Relaxed crystal structures

Al12C3N8 (R3m), relaxed in r2SCAN:
{"group": "R3m", "cell": {"a": 3.181, "c": 84.753}, "sites": [["C", "3a", 0, 0, 0], ["Al", "3a", 0, 0, 0.6801], ["C", "3a", 0, 0, 0.702], ["Al", "3a", 0, 0, 0.041], ["Al", "3a", 0, 0, 0.7301], ["C", "3a", 0, 0, 0.0662], ["Al", "3a", 0, 0, 0.0897], ["N", "3a", 0, 0, 0.7634], ["Al", "3a", 0, 0, 0.7857], ["N", "3a", 0, 0, 0.1259], ["Al", "3a", 0, 0, 0.1482], ["N", "3a", 0, 0, 0.8217], ["Al", "3a", 0, 0, 0.844], ["N", "3a", 0, 0, 0.1842], ["Al", "3a", 0, 0, 0.2065], ["N", "3a", 0, 0, 0.8801], ["Al", "3a", 0, 0, 0.9023], ["N", "3a", 0, 0, 0.2426], ["Al", "3a", 0, 0, 0.2648], ["N", "3a", 0, 0, 0.9384], ["Al", "3a", 0, 0, 0.9606], ["N", "3a", 0, 0, 0.3008], ["Al", "3a", 0, 0, 0.323]]}

B13C3N12 (P-3m1), relaxed in r2SCANh:
{"group": "P-3m1", "cell": {"a": 5.014, "c": 24.242}, "sites": [["B", "2d", "1/3", "2/3", 0], ["C", "6i", 0.1592, 0.8408, 0], ["N", "2c", 0, 0, 0.1446], ["N", "6i", 0.5, 0.5, 0.1444], ["B", "2d", "1/3", "2/3", 0.1445], ["B", "6i", 0.8334, 0.1666, 0.1444], ["N", "2d", "1/3", "2/3", 0.2865], ["N", "6i", 0.8333, 0.1667, 0.2865], ["B", "2d", "1/3", "2/3", 0.7135], ["B", "6i", 0.1667, 0.8333, 0.2865], ["B", "2d", "1/3", "2/3", 0.4289], ["B", "6i", 0.8333, 0.1667, 0.4289], ["N", "2d", "1/3", "2/3", 0.5711], ["N", "6i", 0.1667, 0.8333, 0.4289]]}

B14C12N13 (P-3), relaxed in r2SCAN:
{"group": "P-3", "cell": {"a": 9.002, "c": 10.556}, "sites": [["B", "2d", "1/3", "2/3", 0.0007], ["C", "6g", 0.1967, 0.4783, 0.0004], ["C", "6g", 0.0497, 0.8721, 0], ["C", "6g", 0.2518, 0.3553, 0.0002], ["C", "6g", 0.4319, 0.4085, -0.0001], ["B", "2d", "1/3", "2/3", 0.6628], ["B", "6g", 0.5898, 0.5641, 0.3368], ["B", "6g", 0.5129, 0.7949, 0.3361], ["B", "6g", 0.359, 0.2564, 0.337], ["B", "6g", 0.1282, 0.9487, 0.3371], ["N", "2d", "1/3", "2/3", 0.3352], ["N", "6g", 0.4103, 0.4359, 0.3366], ["N", "6g", 0.4872, 0.2051, 0.3372], ["N", "6g", 0.6411, 0.7436, 0.3367], ["N", "6g", 0.8718, 0.0513, 0.3372]]}

B13C3N12 (P-6), relaxed in r2SCAN:
{"group": "P-6", "cell": {"a": 6.648, "c": 13.9}, "sites": [["B", "1c", "1/3", "2/3", 0], ["B", "1e", "2/3", "1/3", 0], ["B", "3j", 0.0367, 0.8022, 0], ["N", "3j", 0.9633, 0.1938, 0], ["C", "3j", 0.3982, 0.4818, 0], ["C", "3j", 0.6267, 0.5401, 0], ["N", "2h", "1/3", "2/3", 0.2522], ["N", "6l", 0.6191, 0.5238, 0.2528], ["N", "6l", 0.0476, 0.8095, 0.2519], ["B", "2i", "2/3", "1/3", 0.2529], ["B", "6l", 0.3811, 0.4763, 0.2521], ["B", "6l", 0.9524, 0.1905, 0.2522], ["B", "1d", "1/3", "2/3", 0.5], ["B", "3k", 0.619, 0.5238, 0.5], ["B", "3k", 0.0476, 0.8095, 0.5], ["N", "1f", "2/3", "1/3", 0.5], ["N", "3k", 0.3809, 0.4762, 0.5], ["N", "3k", 0.9524, 0.1905, 0.5]]}
